Relaxed structures from a DFT study of the reaction Al(CH3)3(g) + H* → Al(CH3)2* + CH4(g) (exchange with a surface group; the molecule's C atom bonds to the surface group's H atom, and the rest of the molecule stays on the surface) at a surface Al atom on H-covered AlN(0001)

They can include metastable forms and reference structures, such as a clean host or a free molecule. Learned potentials proposed many of the starting structures, and made any amorphous part.

A slab (Al49B3C3F9H27N48), relaxed in r2SCAN+rVV10 with the first 45 atoms held:
139
Lattice="10.7519 0 0 -5.3759 9.3114 0 0 0 27.5" pbc="T T F"
F 3.006 1.156 6
F 8.248 2.026 6
F -0.502 3.026 6
F -2.37 4.259 6
F 2.872 5.129 6
F 4.874 6.13 6
F 3.006 7.363 6
F -2.504 8.233 6
F -0.502 9.234 6
B 3.584 0 6.457
B -1.792 3.104 6.457
B 3.584 6.208 6.457
H 8.96 0 6.987
H 0.896 1.552 6.987
H 6.272 1.552 6.987
H 3.584 3.104 6.987
H 0.896 4.656 6.987
H 6.272 4.656 6.987
H -1.792 6.208 6.987
H -4.48 7.76 6.987
H 0.896 7.76 6.987
N 3.584 0 7.997
N 8.96 0 7.997
N 0.896 1.552 7.997
N 6.272 1.552 7.997
N -1.792 3.104 7.997
N 3.584 3.104 7.997
N 0.896 4.656 7.997
N 6.272 4.656 7.997
N -1.792 6.208 7.997
N 3.584 6.208 7.997
N -4.48 7.76 7.997
N 0.896 7.76 7.997
Al 1.792 0 8.585
Al 7.168 0 8.585
Al -0.896 1.552 8.585
Al 4.48 1.552 8.585
Al 1.792 3.104 8.585
Al 7.168 3.104 8.585
Al -0.896 4.656 8.585
Al 4.48 4.656 8.585
Al -3.584 6.208 8.585
Al 1.792 6.208 8.585
Al -0.896 7.76 8.585
Al 4.48 7.76 8.585
N 1.786 -0.001 10.466
N 7.166 0 10.459
N -0.892 1.549 10.474
N 4.483 1.557 10.468
N 1.793 3.102 10.462
N 7.163 3.104 10.475
N -0.894 4.662 10.474
N 4.481 4.651 10.476
N -3.583 6.208 10.461
N 1.788 6.209 10.476
N -0.894 7.753 10.466
N 4.484 7.762 10.475
Al 0.9 1.546 11.092
Al 6.267 1.55 11.091
Al -1.791 3.106 11.085
Al 3.586 3.098 11.093
Al 0.896 4.655 11.085
Al 6.273 4.659 11.088
Al -1.791 6.214 11.097
Al 3.584 6.208 11.089
Al -4.475 7.763 11.094
Al 0.888 7.761 11.093
Al -1.792 9.309 11.08
Al 3.582 9.31 11.083
N 0.904 1.548 12.966
N 6.268 1.547 12.965
N -1.791 3.107 12.996
N 3.584 3.096 12.971
N 0.898 4.651 12.959
N 6.271 4.662 12.963
N -1.794 6.216 12.971
N 3.585 6.207 13.006
N -4.471 7.761 12.967
N 0.885 7.764 12.965
N -1.791 9.309 12.963
N 3.58 9.309 12.953
Al 4.478 1.536 13.599
Al 9.87 1.525 13.559
Al 1.79 3.1 13.596
Al 7.139 3.104 13.562
Al 4.493 4.629 13.569
Al -0.882 4.686 13.571
Al -3.581 6.212 13.616
Al 1.757 6.214 13.567
Al -0.903 7.768 13.621
Al 4.502 7.789 13.57
Al -3.572 9.309 13.611
Al 1.79 9.307 13.602
N 9.852 1.54 15.447
N 1.792 0 15.478
N 4.484 1.554 15.474
N 1.798 3.103 15.464
N 7.161 3.116 15.453
N 4.474 4.643 15.485
N -0.878 4.66 15.468
N 1.777 6.208 15.457
N 7.164 6.203 15.475
N -0.901 7.759 15.493
N 4.484 7.771 15.463
N 1.794 9.309 15.456
Al -1.789 3.104 15.722
Al 3.576 6.219 15.721
Al 0.893 1.548 16.123
Al 6.286 1.539 16.119
Al 3.573 3.079 16.054
Al -1.795 9.303 16.144
Al 8.936 0 16.161
Al 0.912 4.645 16.157
Al 6.288 4.673 16.169
Al -1.802 6.214 16.166
Al -4.466 7.758 16.16
Al 0.89 7.777 16.159
H 8.97 0.019 17.742
H 0.841 1.627 17.704
H 6.33 1.591 17.7
H 3.556 3.063 17.746
H 0.988 4.656 17.74
H -1.798 6.121 17.749
H 6.244 7.748 17.746
H 0.95 7.754 17.744
H 6.205 4.607 17.75
C 3.58 0.239 18.137
H 2.622 0.768 18.284
H 4.528 0.777 18.313
H -1.81 8.665 18.772
Al 3.522 2.281 19.344
H 6.084 2.594 19.638
H 1.214 3.313 19.733
H 1.178 1.619 20.186
C 1.797 2.518 20.201
C 5.195 2.606 20.264
H 5.145 3.578 20.764
H 5.325 1.853 21.049
H 1.962 2.796 21.247

A slab (Al49B3C2F9H23N48), relaxed in r2SCAN+rVV10 with the first 45 atoms held:
134
Lattice="10.7519 0 0 -5.3759 9.3114 0 0 0 27.5" pbc="T T F"
F 3.006 1.156 6
F 8.248 2.026 6
F -0.502 3.026 6
F -2.37 4.259 6
F 2.872 5.129 6
F 4.874 6.13 6
F 3.006 7.363 6
F -2.504 8.233 6
F -0.502 9.234 6
B 3.584 0 6.457
B -1.792 3.104 6.457
B 3.584 6.208 6.457
H 8.96 0 6.987
H 0.896 1.552 6.987
H 6.272 1.552 6.987
H 3.584 3.104 6.987
H 0.896 4.656 6.987
H 6.272 4.656 6.987
H -1.792 6.208 6.987
H -4.48 7.76 6.987
H 0.896 7.76 6.987
N 3.584 0 7.997
N 8.96 0 7.997
N 0.896 1.552 7.997
N 6.272 1.552 7.997
N -1.792 3.104 7.997
N 3.584 3.104 7.997
N 0.896 4.656 7.997
N 6.272 4.656 7.997
N -1.792 6.208 7.997
N 3.584 6.208 7.997
N -4.48 7.76 7.997
N 0.896 7.76 7.997
Al 1.792 0 8.585
Al 7.168 0 8.585
Al -0.896 1.552 8.585
Al 4.48 1.552 8.585
Al 1.792 3.104 8.585
Al 7.168 3.104 8.585
Al -0.896 4.656 8.585
Al 4.48 4.656 8.585
Al -3.584 6.208 8.585
Al 1.792 6.208 8.585
Al -0.896 7.76 8.585
Al 4.48 7.76 8.585
N 9.857 1.548 10.475
N 4.485 1.556 10.464
N 1.792 3.102 10.46
N 7.163 3.105 10.476
N -0.898 4.662 10.474
N 4.483 4.654 10.474
N -3.584 6.208 10.463
N 1.789 6.212 10.475
N -0.892 7.753 10.466
N 4.483 7.763 10.478
N -3.591 9.308 10.465
N 1.792 9.31 10.461
Al 0.898 1.543 11.085
Al 6.27 1.55 11.092
Al -1.792 3.104 11.088
Al 3.591 3.099 11.084
Al 0.895 4.66 11.076
Al 6.272 4.658 11.092
Al -1.792 6.216 11.098
Al 3.585 6.207 11.093
Al -4.477 7.761 11.097
Al 0.889 7.763 11.098
Al -1.791 9.309 11.076
Al 3.581 9.31 11.091
N 0.895 4.663 12.943
N 8.957 0 12.968
N 0.901 1.541 12.958
N 6.273 1.546 12.962
N -1.79 3.103 13.007
N 3.589 3.094 12.952
N 6.269 4.66 12.969
N -1.796 6.22 12.973
N 3.584 6.203 13.013
N -4.473 7.76 12.972
N 0.887 7.768 12.975
N -1.792 9.308 12.956
Al 7.165 0.001 13.616
Al -0.876 1.526 13.568
Al 4.479 1.538 13.594
Al 1.794 3.107 13.551
Al 7.135 3.101 13.572
Al 4.489 4.617 13.584
Al -0.881 4.69 13.564
Al -3.584 6.209 13.619
Al 1.756 6.213 13.572
Al -0.904 7.774 13.627
Al 4.499 7.783 13.578
Al -3.568 9.306 13.601
N 4.496 1.544 15.449
N 1.778 3.114 15.389
N 1.792 0.004 15.478
N 7.178 0.003 15.476
N -0.877 1.548 15.483
N 7.162 3.112 15.465
N 4.47 4.627 15.496
N -0.882 4.669 15.459
N 1.773 6.201 15.47
N 7.161 6.205 15.48
N -0.906 7.772 15.5
N 4.478 7.766 15.474
Al -1.79 3.115 15.721
Al 3.577 6.202 15.733
Al 0.938 1.572 16.039
Al 6.269 1.543 16.144
Al 3.551 3.05 16.14
Al 0.911 4.626 16.125
Al 3.585 0.026 16.161
Al 6.278 4.669 16.178
Al -1.802 6.219 16.155
Al -4.469 7.757 16.158
Al 0.888 7.779 16.159
Al 3.566 9.309 16.176
H 6.275 1.605 17.732
H 1.078 1.673 17.71
H 0.977 4.466 17.72
H -1.775 6.106 17.739
H 0.953 7.738 17.744
H 6.241 7.782 17.744
H 9.02 0.046 17.758
H 6.226 4.633 17.761
C 3.544 0.004 18.178
H -1.644 8.242 18.341
Al 2.694 2.186 18.396
H 4.377 0.476 18.715
H 2.614 0.078 18.769
C 2.358 2.353 20.302
H 1.898 3.314 20.54
H 1.699 1.567 20.679
H 3.297 2.292 20.86
